Relaxed point defects in Na3LiHf2S6 (C2/m)

Each is one defect in a periodic cell, named by the atoms that it adds and removes. Nearby atoms may have rearranged, and its site needn't be the most stable one. Unless it was free, the lattice is the bulk crystal's, which may come from another functional.

Sc in place of one Hf atom (Hf7Li4Na12S24Sc, charge +1), relaxed in HSE06:
48
Lattice="-5.3911 -5.6995 6.3869 -5.3911 5.6995 6.3869 -7.8339 -5.6995 -6.4094" pbc="T T T"
Na -8.994 -3.928 -3.17
S -7.432 -5.706 -1.525
S -4.526 -3.636 -1.462
S -7.809 -2.09 -1.491
S -11.148 -3.687 -1.439
S -11.273 -8.064 -0.912
Hf -9.919 -2.012 -0.064
Na -6.537 -0.06 -0.057
Na -9.946 -5.732 0.044
Hf -6.603 -3.759 -0.023
Hf -13.247 -3.737 0.018
Hf -3.311 -1.922 -0.015
S -11.832 -9.059 0.859
S -8.696 -3.661 1.402
S -5.398 -2.068 1.433
S -11.987 -1.988 1.386
S -12.47 -5.637 1.48
S -2.51 0.002 1.517
S -9.042 -0.096 1.551
Li -4.575 0.3 2.912
Na -10.95 -7.455 3.123
Li -14.311 -5.815 3.087
Na -10.906 -3.912 3.122
Na -14.148 -1.765 3.101
Na -4.367 -3.918 3.241
Na -7.61 -1.818 3.189
Na -7.667 1.854 3.215
Li -7.588 -5.589 3.322
Li -10.776 -0.308 3.455
S -6.249 0.143 4.802
S -16.036 -5.735 4.868
S -9.532 -5.705 4.892
S -13.088 -3.65 4.855
S -6.667 -3.643 4.95
S -9.897 -2.043 4.952
S -6.607 3.705 4.978
Na -5.371 -5.655 6.339
Hf -14.912 -4.016 6.374
Hf -8.694 -3.8 6.38
Hf -11.963 -1.87 6.396
Sc -5.772 -1.676 6.365
Na -8.745 0.051 6.413
S -10.823 -3.655 7.786
S -14.051 -2.102 7.78
S -7.625 -2.052 7.903
S -11.201 0.015 7.881
S -7.506 2.096 7.851
Na -9.801 -1.795 9.612

Sc in place of one Hf atom (Hf7Li4Na12S24Sc, charge -1), relaxed in HSE06:
48
Lattice="-5.3911 -5.6995 6.3869 -5.3911 5.6995 6.3869 -7.8339 -5.6995 -6.4094" pbc="T T T"
Na -8.871 -3.908 -3.235
S -11.096 -7.755 -1.469
S -7.414 -5.691 -1.508
S -11.123 -3.642 -1.448
S -4.512 -3.645 -1.444
S -7.823 -2.061 -1.445
Na -9.927 -5.701 -0.017
Hf -13.218 -3.809 -0.024
Hf -6.605 -3.776 -0.012
Hf -9.928 -1.914 -0.01
Hf -3.308 -1.916 -0.021
S -11.977 -9.387 1.432
S -8.704 -3.641 1.414
S -5.405 -2.056 1.419
S -12.013 -2.028 1.403
S -12.405 -5.662 1.487
S -9.081 -0.011 1.467
S -2.512 -0.005 1.49
Li -14.284 -5.781 3.118
Li -10.99 0.057 3.105
Na -10.969 -7.48 3.164
Na -10.971 -3.903 3.174
Na -4.35 -3.904 3.2
Na -14.26 -1.797 3.178
Na -7.643 -1.78 3.201
Li -4.343 -0.038 3.224
Na -7.645 1.797 3.181
Li -7.618 -5.632 3.262
S -16.098 -5.696 4.866
S -9.531 -5.698 4.895
S -6.63 -3.69 4.926
S -9.912 -2.048 4.946
S -6.207 0.045 4.871
S -13.197 -3.645 4.952
S -6.606 3.669 4.959
Na -12.002 -5.7 6.373
Na -5.388 -5.683 6.384
Hf -15.339 -3.737 6.37
Hf -8.654 -3.738 6.381
Hf -12.007 -1.946 6.373
Sc -5.393 -1.924 6.385
Na -8.686 -0.002 6.376
S -10.8 -3.643 7.797
S -7.522 -2.051 7.832
S -14.095 -2.044 7.804
S -7.486 2.063 7.803
S -11.198 0 7.87
Na -9.746 -1.794 9.575

Sc in place of one Hf atom (Hf7Li4Na12S24Sc, atomic moments summing to 0.6 μB), loosely relaxed in HSE06:
48
Lattice="-5.3911 -5.6995 6.3869 -5.3911 5.6995 6.3869 -7.8339 -5.6995 -6.4094" pbc="T T T"
Na -8.873 -3.893 -3.264
S -11.04 -7.753 -1.496
S -7.42 -5.681 -1.522
S -11.11 -3.619 -1.469
S -7.825 -2.051 -1.452
S -4.517 -3.655 -1.436
Sc -13.017 -7.474 0
Na -9.905 -5.677 -0.033
Hf -6.614 -3.761 -0.016
Hf -3.301 -1.969 0.011
Hf -9.916 -1.917 -0.008
Na -6.63 -0.022 0.013
S -11.959 -9.367 1.434
S -8.706 -7.741 1.419
S -8.7 -3.641 1.417
S -5.411 -2.077 1.436
S -12.016 -2.004 1.386
S -12.386 -5.598 1.536
S -9.072 -0.006 1.464
S -2.563 -0.036 1.503
Li -7.769 -5.978 3.002
Li -11.043 0.126 3.009
Na -10.95 -3.872 3.149
Na -10.989 -7.496 3.17
Na -4.346 -3.908 3.211
Na -14.235 -1.784 3.155
Na -7.655 -1.785 3.23
Na -7.671 1.782 3.212
Li -4.29 -0.096 3.299
Li -14.097 -5.442 3.38
S -9.532 -5.757 4.832
S -16.108 -5.689 4.861
S -13.196 -3.654 4.95
S -9.945 -2.077 4.939
S -6.17 0.056 4.874
S -6.607 3.687 4.958
S -6.691 -3.53 5.194
Hf -12.021 -1.895 6.346
Na -8.668 -0.031 6.336
Na -5.416 -5.658 6.409
Hf -8.913 -3.909 6.367
Hf -15.326 -3.774 6.376
Hf -5.379 1.928 6.361
S -7.459 -2.206 7.566
S -10.86 -3.629 7.844
S -7.483 2.038 7.809
S -11.186 -0.004 7.868
Na -9.734 -1.778 9.57
